Relaxed structures from a DFT study of a 5-layer stack of BN in Ab Ba Ab Ba Ab stacking; sites lettered from the bottom, anions in capitals

They can include metastable forms, forms that only their symmetry keeps from distorting, and reference structures, such as a clean host or a free molecule. Many lattices were held, and may come from another functional.

A free-standing sheet (5 B and 5 N atoms), relaxed in r2SCAN+rVV10:
10
Lattice="2.1632 -1.2489 0 2.1632 1.2489 0 0 0 27" pbc="T T F"
N 0 0 6.945
B 1.442 0 6.947
B 0 0 10.231
N 1.442 0 10.231
N 0 0 13.5
B 1.442 0 13.5
B 0 0 16.769
N 1.442 0 16.769
N 0 0 20.055
B 1.442 0 20.053

A free-standing sheet (1 B and 1 N atoms), relaxed in r2SCAN+rVV10:
2
Lattice="2.1632 -1.2489 0 2.1632 1.2489 0 0 0 27" pbc="T T F"
N 0 0 13.5
B 1.442 0 13.5

A free-standing sheet (5 B and 5 N atoms), relaxed in rev-vdW-DF2:
10
Lattice="2.1726 -1.2544 0 2.1726 1.2544 0 0 0 27" pbc="T T F"
N 0 0 6.945
B 1.448 0 6.946
B 0 0 10.229
N 1.448 0 10.229
N 0 0 13.5
B 1.448 0 13.5
B 0 0 16.771
N 1.448 0 16.771
N 0 0 20.055
B 1.448 0 20.054

A free-standing sheet (1 B and 1 N atoms), relaxed in rev-vdW-DF2:
2
Lattice="2.1726 -1.2544 0 2.1726 1.2544 0 0 0 27" pbc="T T F"
N 0 0 13.5
B 1.448 0 13.5

A free-standing sheet (5 B and 5 N atoms), relaxed in optB86b-vdW:
10
Lattice="2.1739 -1.2551 0 2.1739 1.2551 0 0 0 27" pbc="T T F"
N 0 0 6.97
B 1.449 0 6.972
B 0 0 10.241
N 1.449 0 10.241
N 0 0 13.5
B 1.449 0 13.5
B 0 0 16.759
N 1.449 0 16.759
N 0 0 20.03
B 1.449 0 20.028

A free-standing sheet (1 B and 1 N atoms), relaxed in optB86b-vdW:
2
Lattice="2.1739 -1.2551 0 2.1739 1.2551 0 0 0 27" pbc="T T F"
N 0 0 13.5
B 1.449 0 13.5

A free-standing sheet (5 B and 5 N atoms), relaxed in LDA:
10
Lattice="2.156 -1.2447 0 2.156 1.2447 0 0 0 27" pbc="T T F"
N 0 0 7.006
B 1.437 0 7.008
B 0 0 10.254
N 1.437 0 10.254
N 0 0 13.5
B 1.437 0 13.5
B 0 0 16.746
N 1.437 0 16.746
N 0 0 19.994
B 1.437 0 19.992

A free-standing sheet (1 B and 1 N atoms), relaxed in LDA:
2
Lattice="2.156 -1.2447 0 2.156 1.2447 0 0 0 27" pbc="T T F"
N 0 0 13.5
B 1.437 0 13.5
